Relaxed crystal structures

ZrCd (P4/nmm), relaxed in r2SCAN:
{"group": "P4/nmm", "origin": 2, "cell": {"a": 3.141, "c": 8.846}, "sites": [["Zr", "2c", 0.25, 0.25, 0.1292], ["Cd", "2c", 0.25, 0.25, 0.617]]}

TiCd (P4/nmm), relaxed in PBEsol:
{"group": "P4/nmm", "origin": 2, "cell": {"a": 2.859, "c": 8.893}, "sites": [["Ti", "2c", 0.25, 0.25, 0.1099], ["Cd", "2c", 0.25, 0.25, 0.6332]]}

HfCd (P4/nmm), relaxed in r2SCAN:
{"group": "P4/nmm", "origin": 2, "cell": {"a": 3.056, "c": 9.123}, "sites": [["Hf", "2c", 0.25, 0.25, 0.1191], ["Cd", "2c", 0.25, 0.25, 0.6218]]}

Cd (Fm-3m), no spin, relaxed in r2SCAN:
{"group": "Fm-3m", "cell": {"a": 4.428}, "sites": [["Cd", "4a", 0, 0, 0]]}
